Relaxed structures from a DFT study of Cu substituting for Si at the (112)[1-10] symmetric tilt grain boundary in C11b WSi2

They can include metastable forms and reference structures, such as a clean host or a free molecule. Learned potentials proposed many of the starting structures, and made any amorphous part.

A periodic cell (1 Cu, 53 Si and 27 W atoms), relaxed in r2SCAN:
81
Lattice="9.6348 0 0 0 9.6348 0 4.8174 4.8174 11.7056" pbc="T T T"
W 3.215 0.002 -0.001
W 6.416 0.002 -0.001
W 3.21 3.213 0
W 6.421 3.214 -0.001
W 9.633 3.219 -0.001
W 3.21 6.425 -0.001
W 6.421 6.425 0
W 9.633 6.419 -0.001
Si 1.54 1.544 1.323
Si 8.09 1.545 1.322
Si 4.815 1.601 1.296
Si 1.597 4.819 1.296
Si 4.815 4.819 1.291
Si 8.034 4.82 1.296
Si 4.816 8.038 1.296
Si 1.541 8.094 1.322
Si 8.091 8.094 1.323
Si 3.206 3.209 2.605
Si 6.425 3.21 2.604
Si 9.632 3.181 2.616
Si 3.206 6.428 2.604
Si 6.425 6.429 2.605
Si 9.634 6.457 2.616
Si 3.178 9.636 2.616
Si 6.454 9.637 2.616
Cu 9.633 9.637 2.577
W 1.646 1.65 3.931
W 7.984 1.65 3.931
W 4.816 4.819 3.902
W 8.029 4.82 3.905
W 11.237 4.818 3.905
W 1.647 7.988 3.931
W 4.816 8.032 3.905
W 7.985 7.989 3.931
W 4.815 11.241 3.905
Si 9.633 9.636 5.089
Si 3.21 3.213 5.199
Si 6.422 3.213 5.199
Si 9.633 3.212 5.196
Si 3.21 6.425 5.199
Si 6.421 6.424 5.199
Si 9.633 6.426 5.197
Si 3.209 9.637 5.197
Si 6.423 9.636 5.197
Si 4.816 4.819 6.517
Si 8.027 4.819 6.516
Si 11.24 4.819 6.516
Si 4.816 8.029 6.516
Si 8.035 8.037 6.506
Si 11.232 8.038 6.506
Si 4.816 11.242 6.516
Si 8.035 11.234 6.506
Si 11.232 11.235 6.506
W 6.423 3.212 7.805
W 9.633 3.214 7.81
W 12.844 3.212 7.805
W 6.422 6.425 7.805
W 9.633 6.423 7.81
W 12.844 6.425 7.805
W 6.42 9.636 7.81
W 9.633 9.636 7.796
W 12.846 9.636 7.81
Si 4.816 4.819 9.091
Si 8.027 4.819 9.097
Si 11.24 4.819 9.097
Si 4.816 8.029 9.097
Si 8.028 8.031 9.094
Si 11.238 8.031 9.094
Si 4.816 11.243 9.098
Si 8.028 11.242 9.094
Si 11.238 11.241 9.094
Si 6.425 6.428 10.421
Si 9.633 6.426 10.42
Si 12.841 6.428 10.421
Si 6.423 9.636 10.42
Si 9.633 9.636 10.418
Si 12.843 9.636 10.42
Si 6.425 12.844 10.421
Si 9.633 12.847 10.42
Si 12.841 12.844 10.421
W 4.815 4.819 11.629

A periodic cell (1 Cu, 111 Si and 56 W atoms), relaxed in r2SCAN with the first 20 atoms held:
168
Lattice="9.0838 0 0 4.5419 9.0292 0 0 0 28.2656" pbc="T T T"
W 1.135 0.499 0
W 5.677 0.499 0
W 5.677 5.014 0
W 10.219 5.014 0
Si 3.406 3.992 1.119
Si 7.948 3.992 1.119
Si 7.948 8.506 1.119
Si 12.49 8.506 1.119
Si 5.677 2.716 1.341
Si 10.219 2.716 1.341
Si 5.677 7.231 1.341
Si 10.219 7.231 1.341
Si 5.677 2.716 26.925
Si 10.219 2.716 26.925
Si 5.677 7.231 26.925
Si 10.219 7.231 26.925
Si 3.406 3.992 27.147
Si 7.948 3.992 27.147
Si 7.948 8.506 27.147
Si 12.49 8.506 27.147
W 3.406 1.678 2.214
W 7.948 1.678 2.213
W 3.406 6.192 2.213
W 7.948 6.192 2.213
Si 1.135 0.54 2.772
Si 5.677 0.54 2.768
Si 5.677 5.056 2.77
Si 10.219 5.054 2.768
Si 3.406 3.942 3.56
Si 7.948 3.942 3.56
Si 7.947 8.457 3.562
Si 12.49 8.457 3.562
W 5.677 2.806 4.1
W 10.219 2.805 4.103
W 5.677 7.322 4.104
W 10.218 7.321 4.101
Si 3.405 1.684 4.767
Si 7.948 1.684 4.765
Si 3.406 6.199 4.766
Si 7.947 6.2 4.766
Si 1.135 0.545 5.445
Si 5.676 0.545 5.43
Si 5.676 5.062 5.433
Si 10.218 5.06 5.428
W 3.405 3.944 6.108
W 7.948 3.944 6.108
W 7.946 8.461 6.111
W 12.491 8.46 6.11
Si 5.675 2.823 6.727
Si 10.219 2.82 6.729
Si 5.676 7.34 6.735
Si 10.219 7.338 6.728
Si 3.404 1.683 7.429
Si 7.949 1.681 7.419
Si 3.406 6.202 7.425
Si 7.946 6.203 7.424
W 5.678 0.561 8.027
W 5.677 5.077 8.031
W 10.216 5.078 8.021
W 1.133 0.561 8.06
Si 3.406 3.963 8.724
Si 7.946 3.962 8.721
Si 7.941 8.479 8.739
Si 12.496 8.479 8.739
Si 5.675 2.823 9.382
Si 10.218 2.807 9.367
Si 10.219 7.331 9.377
Si 5.676 7.355 9.397
W 3.408 1.693 10.036
W 7.944 1.696 10.038
W 3.406 6.216 10.027
W 7.947 6.214 10.031
Si 5.665 0.548 10.58
Si 5.673 5.095 10.601
Si 10.221 5.069 10.576
Si 1.141 0.579 10.761
Si 3.403 3.955 11.377
Si 7.943 3.968 11.374
Si 7.923 8.482 11.419
Si 12.514 8.475 11.416
W 5.668 2.818 11.91
W 10.23 2.893 11.885
W 5.676 7.299 11.946
W 10.218 7.327 11.921
Si 7.904 1.731 12.672
Si 3.289 1.719 12.82
Si 3.383 6.268 12.788
Si 7.964 6.253 12.783
Si 5.663 0.515 13.005
Si 5.662 5.002 13.016
Si 10.22 5.036 13.014
Cu 9.648 1.8 14.133
W 3.379 3.969 14.133
W 7.95 3.987 14.133
W 8.119 8.413 14.133
W 12.362 8.439 14.133
Si 5.728 8.697 14.133
Si 5.664 0.515 15.262
Si 5.662 5.003 15.251
Si 10.22 5.036 15.253
Si 3.289 1.719 15.446
Si 3.383 6.268 15.478
Si 7.964 6.253 15.483
Si 7.904 1.731 15.594
W 5.676 7.299 16.32
W 10.218 7.327 16.345
W 5.668 2.817 16.356
W 10.23 2.893 16.381
Si 7.924 8.482 16.847
Si 3.403 3.955 16.889
Si 7.943 3.968 16.892
Si 12.514 8.475 16.851
Si 1.141 0.578 17.505
Si 5.665 0.547 17.686
Si 5.673 5.095 17.665
Si 10.221 5.068 17.69
W 3.408 1.693 18.23
W 7.944 1.696 18.228
W 3.406 6.216 18.239
W 7.947 6.214 18.235
Si 5.675 2.823 18.885
Si 10.218 2.807 18.899
Si 10.219 7.331 18.889
Si 5.676 7.354 18.869
Si 3.406 3.963 19.542
Si 7.946 3.962 19.545
Si 7.941 8.479 19.527
Si 12.496 8.479 19.527
W 1.133 0.561 20.206
W 5.678 0.561 20.239
W 5.677 5.077 20.235
W 10.216 5.078 20.245
Si 3.404 1.683 20.837
Si 7.949 1.681 20.847
Si 3.406 6.203 20.841
Si 7.946 6.203 20.842
Si 5.676 2.823 21.539
Si 10.219 2.82 21.537
Si 5.676 7.34 21.531
Si 10.219 7.338 21.538
W 3.405 3.944 22.158
W 7.948 3.944 22.158
W 7.946 8.461 22.154
W 12.491 8.46 22.156
Si 1.135 0.546 22.821
Si 5.676 0.545 22.836
Si 5.677 5.062 22.832
Si 10.219 5.06 22.838
Si 3.405 1.684 23.499
Si 7.948 1.684 23.5
Si 3.406 6.199 23.5
Si 7.947 6.2 23.5
W 5.677 2.807 24.166
W 10.219 2.805 24.163
W 5.677 7.322 24.162
W 10.219 7.321 24.165
Si 3.406 3.942 24.706
Si 7.948 3.942 24.706
Si 7.947 8.457 24.704
Si 12.49 8.457 24.704
Si 1.135 0.54 25.493
Si 5.677 0.54 25.497
Si 5.677 5.056 25.495
Si 10.219 5.055 25.497
W 3.406 1.678 26.052
W 7.949 1.678 26.052
W 3.406 6.192 26.052
W 7.948 6.193 26.052

A periodic cell (112 Si and 56 W atoms), relaxed in r2SCAN with the first 20 atoms held:
168
Lattice="9.0838 0 0 4.5419 9.0292 0 0 0 28.2656" pbc="T T T"
W 1.135 0.499 0
W 5.677 0.499 0
W 5.677 5.014 0
W 10.219 5.014 0
Si 3.406 3.992 1.119
Si 7.948 3.992 1.119
Si 7.948 8.506 1.119
Si 12.49 8.506 1.119
Si 5.677 2.716 1.341
Si 10.219 2.716 1.341
Si 5.677 7.231 1.341
Si 10.219 7.231 1.341
Si 5.677 2.716 26.925
Si 10.219 2.716 26.925
Si 5.677 7.231 26.925
Si 10.219 7.231 26.925
Si 3.406 3.992 27.147
Si 7.948 3.992 27.147
Si 7.948 8.506 27.147
Si 12.49 8.506 27.147
W 3.405 1.677 2.216
W 7.948 1.678 2.216
W 3.406 6.192 2.216
W 7.948 6.192 2.216
Si 1.135 0.541 2.77
Si 5.677 0.541 2.767
Si 5.677 5.057 2.768
Si 10.219 5.056 2.768
Si 3.405 3.943 3.561
Si 7.948 3.943 3.561
Si 7.947 8.458 3.562
Si 12.49 8.458 3.562
W 5.676 2.808 4.103
W 10.218 2.807 4.106
W 5.676 7.323 4.106
W 10.218 7.322 4.104
Si 3.405 1.687 4.766
Si 7.947 1.687 4.765
Si 3.406 6.202 4.765
Si 7.947 6.202 4.765
Si 1.135 0.548 5.443
Si 5.676 0.547 5.428
Si 5.676 5.063 5.431
Si 10.218 5.061 5.429
W 3.404 3.947 6.113
W 7.948 3.947 6.112
W 7.946 8.464 6.115
W 12.49 8.464 6.114
Si 5.676 2.828 6.724
Si 10.218 2.826 6.727
Si 5.676 7.344 6.728
Si 10.218 7.343 6.725
Si 3.404 1.687 7.425
Si 7.948 1.686 7.42
Si 3.406 6.206 7.421
Si 7.945 6.207 7.421
W 5.676 0.569 8.033
W 5.676 5.082 8.034
W 10.217 5.083 8.036
W 1.133 0.57 8.064
Si 3.405 3.971 8.719
Si 7.946 3.971 8.717
Si 7.943 8.488 8.731
Si 12.493 8.488 8.729
Si 5.675 2.832 9.381
Si 10.218 2.805 9.368
Si 10.218 7.344 9.373
Si 5.676 7.36 9.379
W 3.403 6.227 10.038
W 7.948 6.227 10.041
W 3.402 1.711 10.057
W 7.948 1.711 10.054
Si 5.673 0.56 10.571
Si 5.673 5.106 10.593
Si 10.218 5.093 10.577
Si 1.138 0.586 10.744
Si 3.407 3.978 11.372
Si 7.94 3.983 11.366
Si 7.922 8.495 11.406
Si 12.516 8.492 11.4
W 5.671 2.837 11.918
W 10.215 2.887 11.944
W 5.676 7.311 11.933
W 10.221 7.347 11.921
Si 7.896 1.746 12.707
Si 3.396 1.746 12.771
Si 3.384 6.287 12.778
Si 7.974 6.276 12.775
Si 5.667 0.526 13
Si 5.672 5.031 13.014
Si 10.226 5.067 13.017
Si 0.932 1.849 14.133
W 3.388 3.996 14.133
W 7.978 3.986 14.133
Si 5.704 8.524 14.133
W 8.119 8.456 14.133
W 12.355 8.484 14.133
Si 10.226 5.067 15.248
Si 5.668 0.526 15.266
Si 5.672 5.031 15.252
Si 3.396 1.746 15.494
Si 3.384 6.287 15.487
Si 7.974 6.276 15.49
Si 7.896 1.746 15.559
W 5.672 2.837 16.348
W 10.215 2.887 16.322
W 5.676 7.311 16.332
W 10.221 7.347 16.344
Si 3.407 3.978 16.894
Si 7.94 3.983 16.9
Si 7.922 8.495 16.859
Si 12.517 8.492 16.866
Si 1.138 0.586 17.521
Si 5.673 0.56 17.695
Si 5.673 5.106 17.673
Si 10.218 5.093 17.689
W 3.402 1.711 18.209
W 7.949 1.711 18.212
W 3.403 6.227 18.227
W 7.948 6.227 18.225
Si 5.675 2.832 18.885
Si 10.218 2.805 18.898
Si 10.218 7.344 18.892
Si 5.676 7.36 18.887
Si 3.405 3.971 19.546
Si 7.946 3.971 19.548
Si 7.943 8.488 19.535
Si 12.493 8.488 19.536
W 1.133 0.57 20.201
W 5.676 0.569 20.232
W 5.676 5.082 20.231
W 10.217 5.083 20.229
Si 3.404 1.688 20.841
Si 7.948 1.686 20.846
Si 3.406 6.206 20.844
Si 7.945 6.207 20.845
Si 5.676 2.828 21.542
Si 10.218 2.826 21.538
Si 5.676 7.344 21.537
Si 10.218 7.343 21.54
W 3.404 3.947 22.152
W 7.948 3.947 22.153
W 7.946 8.464 22.151
W 12.49 8.464 22.151
Si 1.135 0.548 22.823
Si 5.676 0.547 22.837
Si 5.676 5.063 22.834
Si 10.218 5.061 22.837
Si 3.405 1.687 23.5
Si 7.948 1.687 23.5
Si 3.406 6.202 23.5
Si 7.947 6.202 23.5
W 5.676 2.808 24.162
W 10.219 2.807 24.159
W 5.676 7.323 24.16
W 10.218 7.323 24.161
Si 3.405 3.943 24.705
Si 7.948 3.943 24.705
Si 7.947 8.458 24.704
Si 12.49 8.458 24.704
Si 1.135 0.542 25.495
Si 5.677 0.541 25.499
Si 5.677 5.057 25.497
Si 10.219 5.056 25.498
W 3.406 1.678 26.05
W 7.948 1.678 26.05
W 3.406 6.192 26.05
W 7.948 6.192 26.05

A periodic cell (1 Cu, 111 Si and 56 W atoms), relaxed in r2SCAN with the first 20 atoms held:
168
Lattice="9.0838 0 0 4.5419 9.0292 0 0 0 28.2656" pbc="T T T"
W 1.135 0.499 0
W 5.677 0.499 0
W 5.677 5.014 0
W 10.219 5.014 0
Si 3.406 3.992 1.119
Si 7.948 3.992 1.119
Si 7.948 8.506 1.119
Si 12.49 8.506 1.119
Si 5.677 2.716 1.341
Si 10.219 2.716 1.341
Si 5.677 7.231 1.341
Si 10.219 7.231 1.341
Si 5.677 2.716 26.925
Si 10.219 2.716 26.925
Si 5.677 7.231 26.925
Si 10.219 7.231 26.925
Si 3.406 3.992 27.147
Si 7.948 3.992 27.147
Si 7.948 8.506 27.147
Si 12.49 8.506 27.147
W 3.407 1.679 2.208
W 7.947 1.679 2.208
W 3.405 6.194 2.209
W 7.948 6.194 2.209
Si 1.135 0.54 2.768
Si 5.677 0.541 2.77
Si 5.677 5.055 2.77
Si 10.219 5.056 2.77
Si 3.405 3.945 3.559
Si 7.948 3.945 3.559
Si 7.947 8.46 3.56
Si 12.49 8.46 3.56
W 5.677 2.808 4.095
W 10.219 2.808 4.091
W 5.677 7.322 4.094
W 10.219 7.322 4.097
Si 3.405 1.687 4.764
Si 7.948 1.687 4.764
Si 3.406 6.2 4.766
Si 7.947 6.2 4.766
Si 5.676 0.548 5.431
Si 1.135 0.551 5.424
Si 5.677 5.064 5.43
Si 10.219 5.059 5.429
W 3.406 3.95 6.101
W 7.947 3.95 6.101
W 7.952 8.46 6.102
W 12.484 8.46 6.102
Si 5.676 2.828 6.729
Si 10.218 2.818 6.739
Si 5.676 7.338 6.735
Si 10.219 7.334 6.731
Si 3.404 1.69 7.422
Si 7.949 1.69 7.422
Si 3.408 6.206 7.426
Si 7.945 6.206 7.426
W 1.134 0.554 7.974
W 5.676 0.559 8.017
W 5.676 5.083 8.026
W 10.218 5.07 8.026
Si 3.393 3.955 8.721
Si 7.959 3.955 8.721
Si 7.921 8.492 8.74
Si 12.516 8.492 8.74
Si 10.218 2.735 9.438
Si 5.676 2.835 9.37
Si 10.218 7.337 9.381
Si 5.676 7.39 9.435
W 3.468 1.724 10.024
W 7.884 1.724 10.024
W 3.395 6.211 10.031
W 7.957 6.211 10.031
Cu 1.134 0.535 10.588
Si 5.676 0.555 10.579
Si 5.676 5.088 10.577
Si 10.218 5.054 10.577
Si 3.405 3.966 11.367
Si 7.946 3.966 11.367
Si 7.881 8.5 11.36
Si 12.554 8.5 11.36
W 5.676 2.818 11.93
W 10.218 7.341 11.928
W 10.218 2.876 11.967
W 5.676 7.265 11.966
Si 3.389 1.783 12.768
Si 7.963 1.783 12.768
Si 3.399 6.304 12.79
Si 7.953 6.304 12.79
Si 1.134 0.505 12.897
Si 5.675 0.509 13.004
Si 5.675 5.005 13.013
Si 10.217 5.049 13.015
W 3.402 3.995 14.146
W 7.948 3.995 14.146
W 7.951 8.511 14.154
W 12.482 8.511 14.154
Si 1.133 0.49 15.184
Si 5.675 0.497 15.245
Si 5.675 5.015 15.25
Si 10.217 5.017 15.25
Si 3.402 1.775 15.456
Si 7.95 1.775 15.456
Si 3.403 6.293 15.463
Si 7.948 6.293 15.463
W 5.676 2.816 16.347
W 10.217 2.813 16.337
W 5.676 7.333 16.343
W 10.217 7.329 16.352
Si 3.405 3.955 16.887
Si 7.946 3.955 16.887
Si 7.946 8.472 16.886
Si 12.489 8.472 16.885
Si 1.134 0.556 17.657
Si 5.676 0.555 17.681
Si 5.676 5.072 17.683
Si 10.218 5.068 17.682
W 3.404 1.691 18.234
W 7.948 1.691 18.234
W 3.405 6.205 18.238
W 7.947 6.205 18.238
Si 5.676 2.814 18.887
Si 10.218 2.811 18.883
Si 5.676 7.332 18.884
Si 10.218 7.329 18.89
Si 3.405 3.954 19.549
Si 7.947 3.954 19.549
Si 7.946 8.47 19.548
Si 12.49 8.47 19.548
W 1.134 0.556 20.233
W 5.676 0.556 20.238
W 5.676 5.071 20.239
W 10.218 5.07 20.238
Si 3.405 1.679 20.846
Si 7.948 1.679 20.846
Si 3.406 6.194 20.847
Si 7.947 6.194 20.847
Si 5.676 2.817 21.542
Si 10.218 2.816 21.541
Si 5.676 7.332 21.541
Si 10.218 7.331 21.542
W 3.405 3.939 22.159
W 7.947 3.939 22.159
W 7.947 8.454 22.159
W 12.489 8.454 22.159
Si 1.135 0.54 22.837
Si 5.676 0.54 22.839
Si 5.676 5.055 22.839
Si 10.218 5.055 22.839
Si 3.406 1.68 23.503
Si 7.948 1.68 23.503
Si 3.406 6.195 23.503
Si 7.947 6.195 23.503
W 5.677 2.803 24.166
W 10.219 2.803 24.165
W 5.677 7.317 24.165
W 10.219 7.317 24.166
Si 3.406 3.939 24.707
Si 7.948 3.939 24.707
Si 7.947 8.454 24.707
Si 12.49 8.454 24.707
Si 1.135 0.538 25.5
Si 5.677 0.538 25.501
Si 5.677 5.053 25.5
Si 10.219 5.052 25.501
W 3.406 1.676 26.053
W 7.948 1.676 26.053
W 3.406 6.191 26.052
W 7.948 6.191 26.052

A periodic cell (1 Cu, 111 Si and 56 W atoms), relaxed in r2SCAN with the first 20 atoms held:
168
Lattice="9.0838 0 0 4.5419 9.0292 0 0 0 28.2656" pbc="T T T"
W 1.135 0.499 0
W 5.677 0.499 0
W 5.677 5.014 0
W 10.219 5.014 0
Si 3.406 3.992 1.119
Si 7.948 3.992 1.119
Si 7.948 8.506 1.119
Si 12.49 8.506 1.119
Si 5.677 2.716 1.341
Si 10.219 2.716 1.341
Si 5.677 7.231 1.341
Si 10.219 7.231 1.341
Si 5.677 2.716 26.925
Si 10.219 2.716 26.925
Si 5.677 7.231 26.925
Si 10.219 7.231 26.925
Si 3.406 3.992 27.147
Si 7.948 3.992 27.147
Si 7.948 8.506 27.147
Si 12.49 8.506 27.147
W 3.406 1.679 2.208
W 7.948 1.679 2.209
W 3.406 6.194 2.21
W 7.948 6.194 2.209
Si 1.135 0.541 2.766
Si 5.677 0.541 2.766
Si 5.677 5.056 2.766
Si 10.219 5.056 2.766
Si 3.406 3.946 3.558
Si 7.948 3.945 3.557
Si 7.947 8.46 3.557
Si 12.489 8.459 3.558
W 5.677 2.808 4.095
W 10.218 2.808 4.095
W 5.677 7.323 4.096
W 10.218 7.323 4.096
Si 3.406 1.687 4.76
Si 7.947 1.686 4.76
Si 3.406 6.202 4.762
Si 7.948 6.201 4.761
Si 1.135 0.548 5.425
Si 5.676 0.548 5.425
Si 5.676 5.064 5.426
Si 10.219 5.064 5.426
W 7.947 3.948 6.1
W 3.405 3.95 6.099
W 7.947 8.463 6.101
W 12.489 8.461 6.103
Si 5.676 2.825 6.721
Si 10.219 2.825 6.721
Si 5.676 7.339 6.725
Si 10.218 7.339 6.725
Si 3.405 1.694 7.412
Si 7.947 1.687 7.413
Si 3.405 6.202 7.425
Si 7.947 6.205 7.417
W 1.13 0.563 8.018
W 5.68 0.563 8.018
W 5.677 5.084 8.02
W 10.217 5.084 8.02
Si 3.405 3.967 8.736
Si 7.947 3.97 8.717
Si 7.947 8.479 8.724
Si 12.489 8.473 8.727
Si 5.675 2.829 9.366
Si 10.218 2.829 9.366
Si 5.678 7.341 9.387
Si 10.216 7.341 9.387
W 3.405 1.697 9.967
W 7.947 1.691 10.008
W 3.405 6.209 10.039
W 7.947 6.223 10.025
Si 1.133 0.573 10.584
Si 5.678 0.574 10.584
Si 5.668 5.077 10.585
Si 10.226 5.077 10.585
Si 7.947 3.977 11.358
Si 7.947 8.544 11.432
Si 12.489 8.492 11.412
Si 3.405 3.866 11.471
W 5.744 2.843 11.889
W 10.149 2.843 11.889
W 5.672 7.345 11.928
W 10.222 7.345 11.928
Cu 3.405 1.785 12.817
Si 7.947 1.766 12.786
Si 3.405 6.302 12.806
Si 7.947 6.301 12.786
Si 1.308 0.561 12.978
Si 5.499 0.561 12.977
Si 5.66 5.018 13.007
Si 10.232 5.018 13.007
W 7.946 3.998 14.137
W 3.404 4.063 14.208
W 7.946 8.457 14.207
W 12.488 8.514 14.156
Si 1.112 0.479 15.226
Si 5.697 0.479 15.226
Si 5.671 5.017 15.255
Si 10.222 5.017 15.255
Si 3.405 1.789 15.359
Si 7.947 1.777 15.451
Si 3.405 6.303 15.473
Si 7.947 6.276 15.482
W 5.68 2.81 16.349
W 10.214 2.81 16.349
W 5.673 7.327 16.36
W 10.221 7.327 16.36
Si 3.405 3.944 16.89
Si 7.947 3.949 16.89
Si 7.947 8.478 16.892
Si 12.489 8.47 16.899
Si 1.141 0.558 17.672
Si 5.67 0.558 17.672
Si 5.673 5.066 17.686
Si 10.222 5.066 17.686
W 7.947 1.688 18.247
W 7.947 6.203 18.242
W 3.405 1.692 18.252
W 3.405 6.204 18.257
Si 5.677 2.812 18.889
Si 10.217 2.812 18.889
Si 5.676 7.329 18.895
Si 10.218 7.329 18.895
Si 3.405 3.952 19.552
Si 7.947 3.952 19.552
Si 7.947 8.468 19.552
Si 12.489 8.468 19.552
W 1.134 0.554 20.243
W 5.677 0.555 20.243
W 5.678 5.069 20.245
W 10.216 5.069 20.245
Si 3.405 1.681 20.846
Si 7.947 1.679 20.849
Si 3.405 6.194 20.852
Si 7.947 6.193 20.851
Si 5.676 2.816 21.544
Si 10.219 2.816 21.544
Si 5.677 7.331 21.545
Si 10.218 7.331 21.545
W 3.405 3.939 22.165
W 7.947 3.939 22.165
W 7.947 8.454 22.164
W 12.489 8.454 22.165
Si 1.135 0.541 22.841
Si 5.676 0.541 22.841
Si 5.676 5.055 22.842
Si 10.219 5.055 22.842
Si 3.406 1.68 23.505
Si 7.948 1.68 23.506
Si 3.406 6.195 23.506
Si 7.948 6.195 23.506
W 5.677 2.803 24.17
W 10.219 2.803 24.17
W 5.677 7.317 24.17
W 10.219 7.318 24.17
Si 3.406 3.94 24.709
Si 7.948 3.94 24.709
Si 7.948 8.455 24.709
Si 12.49 8.455 24.71
Si 1.135 0.538 25.501
Si 5.677 0.538 25.501
Si 5.677 5.052 25.501
Si 10.219 5.052 25.501
W 3.406 1.677 26.055
W 7.948 1.677 26.055
W 3.406 6.191 26.055
W 7.948 6.191 26.055

A periodic cell (1 Cu, 111 Si and 56 W atoms), relaxed in r2SCAN with the first 20 atoms held:
168
Lattice="9.0838 0 0 4.5419 9.0292 0 0 0 28.2656" pbc="T T T"
W 1.135 0.499 0
W 5.677 0.499 0
W 5.677 5.014 0
W 10.219 5.014 0
Si 3.406 3.992 1.119
Si 7.948 3.992 1.119
Si 7.948 8.506 1.119
Si 12.49 8.506 1.119
Si 5.677 2.716 1.341
Si 10.219 2.716 1.341
Si 5.677 7.231 1.341
Si 10.219 7.231 1.341
Si 5.677 2.716 26.925
Si 10.219 2.716 26.925
Si 5.677 7.231 26.925
Si 10.219 7.231 26.925
Si 3.406 3.992 27.147
Si 7.948 3.992 27.147
Si 7.948 8.506 27.147
Si 12.49 8.506 27.147
W 3.406 1.68 2.209
W 7.948 1.68 2.208
W 3.406 6.194 2.208
W 7.948 6.194 2.208
Si 1.135 0.542 2.767
Si 5.677 0.542 2.767
Si 5.677 5.056 2.767
Si 10.219 5.056 2.767
Si 3.406 3.947 3.563
Si 7.948 3.946 3.557
Si 7.948 8.461 3.557
Si 12.49 8.46 3.556
W 5.677 2.809 4.094
W 10.219 2.809 4.094
W 5.677 7.324 4.094
W 10.218 7.324 4.095
Si 3.406 1.689 4.763
Si 7.948 1.688 4.76
Si 3.406 6.201 4.761
Si 7.948 6.202 4.762
Si 1.136 0.551 5.425
Si 5.676 0.551 5.425
Si 5.676 5.062 5.426
Si 10.22 5.063 5.426
W 7.948 3.949 6.099
W 3.406 3.952 6.104
W 7.948 8.465 6.102
W 12.49 8.465 6.093
Si 5.671 2.829 6.73
Si 10.224 2.829 6.73
Si 5.677 7.339 6.723
Si 10.219 7.339 6.723
Si 3.406 1.701 7.419
Si 7.948 1.691 7.412
Si 3.406 6.201 7.412
Si 7.948 6.202 7.419
W 1.135 0.568 8.018
W 5.676 0.568 8.018
W 5.682 5.079 8.021
W 10.214 5.079 8.021
Si 7.948 3.963 8.721
Si 7.948 8.476 8.722
Si 12.489 8.482 8.707
Si 3.405 3.986 8.822
Si 5.656 2.823 9.392
Si 10.238 2.823 9.392
Si 5.688 7.337 9.377
Si 10.206 7.338 9.377
W 3.406 1.655 9.997
W 7.947 1.7 10.015
W 7.947 6.21 10.03
W 3.405 6.288 9.985
Si 1.131 0.562 10.577
Si 5.68 0.562 10.577
Si 5.593 5.056 10.582
Si 10.301 5.055 10.582
Cu 3.405 4.042 11.442
Si 7.947 3.973 11.367
Si 7.947 8.489 11.378
Si 12.489 8.479 11.368
W 5.74 2.792 11.937
W 10.153 2.792 11.937
W 5.684 7.338 11.922
W 10.21 7.338 11.922
Si 3.405 1.878 12.713
Si 7.947 1.786 12.798
Si 3.405 6.273 12.758
Si 7.947 6.289 12.781
Si 1.147 0.51 13.002
Si 5.662 0.51 13.002
Si 5.612 5.003 12.981
Si 10.281 5.003 12.981
W 7.946 8.512 14.141
W 12.488 8.509 14.137
W 3.404 4.004 14.224
W 7.946 4.011 14.155
Si 1.135 0.506 15.242
Si 5.674 0.506 15.242
Si 5.69 5.019 15.235
Si 10.203 5.019 15.235
Si 3.405 1.778 15.453
Si 7.947 1.783 15.458
Si 3.405 6.298 15.465
Si 7.947 6.303 15.454
W 5.677 7.338 16.346
W 10.217 7.338 16.346
W 5.678 2.821 16.351
W 10.216 2.82 16.351
Si 3.405 3.964 16.892
Si 7.947 3.962 16.888
Si 7.947 8.476 16.887
Si 12.489 8.475 16.889
Si 1.135 0.561 17.681
Si 5.676 0.561 17.681
Si 5.675 5.076 17.678
Si 10.22 5.076 17.678
W 3.405 1.696 18.236
W 7.947 1.695 18.24
W 3.405 6.213 18.245
W 7.947 6.212 18.238
Si 5.676 2.82 18.889
Si 10.218 2.82 18.89
Si 5.677 7.334 18.889
Si 10.218 7.334 18.889
Si 7.947 8.473 19.55
Si 3.406 3.96 19.551
Si 7.947 3.96 19.55
Si 12.489 8.474 19.551
W 1.136 0.561 20.24
W 5.676 0.561 20.24
W 5.677 5.074 20.239
W 10.218 5.074 20.239
Si 3.406 1.683 20.848
Si 7.947 1.683 20.848
Si 3.406 6.199 20.849
Si 7.948 6.198 20.847
Si 5.677 2.821 21.543
Si 10.219 2.821 21.543
Si 5.677 7.335 21.544
Si 10.218 7.335 21.544
W 3.406 3.943 22.161
W 7.948 3.943 22.161
W 7.948 8.457 22.161
W 12.489 8.458 22.161
Si 1.135 0.543 22.84
Si 5.677 0.543 22.84
Si 5.677 5.058 22.84
Si 10.219 5.058 22.84
Si 3.406 1.683 23.504
Si 7.948 1.683 23.504
Si 3.406 6.198 23.505
Si 7.948 6.198 23.504
W 5.677 2.805 24.167
W 10.219 2.805 24.167
W 5.677 7.319 24.167
W 10.219 7.319 24.167
Si 3.406 3.941 24.709
Si 7.948 3.942 24.708
Si 7.948 8.456 24.708
Si 12.49 8.456 24.708
Si 1.135 0.539 25.501
Si 5.677 0.539 25.501
Si 5.677 5.054 25.501
Si 10.219 5.054 25.501
W 3.406 1.677 26.053
W 7.948 1.677 26.053
W 3.406 6.192 26.054
W 7.948 6.192 26.053
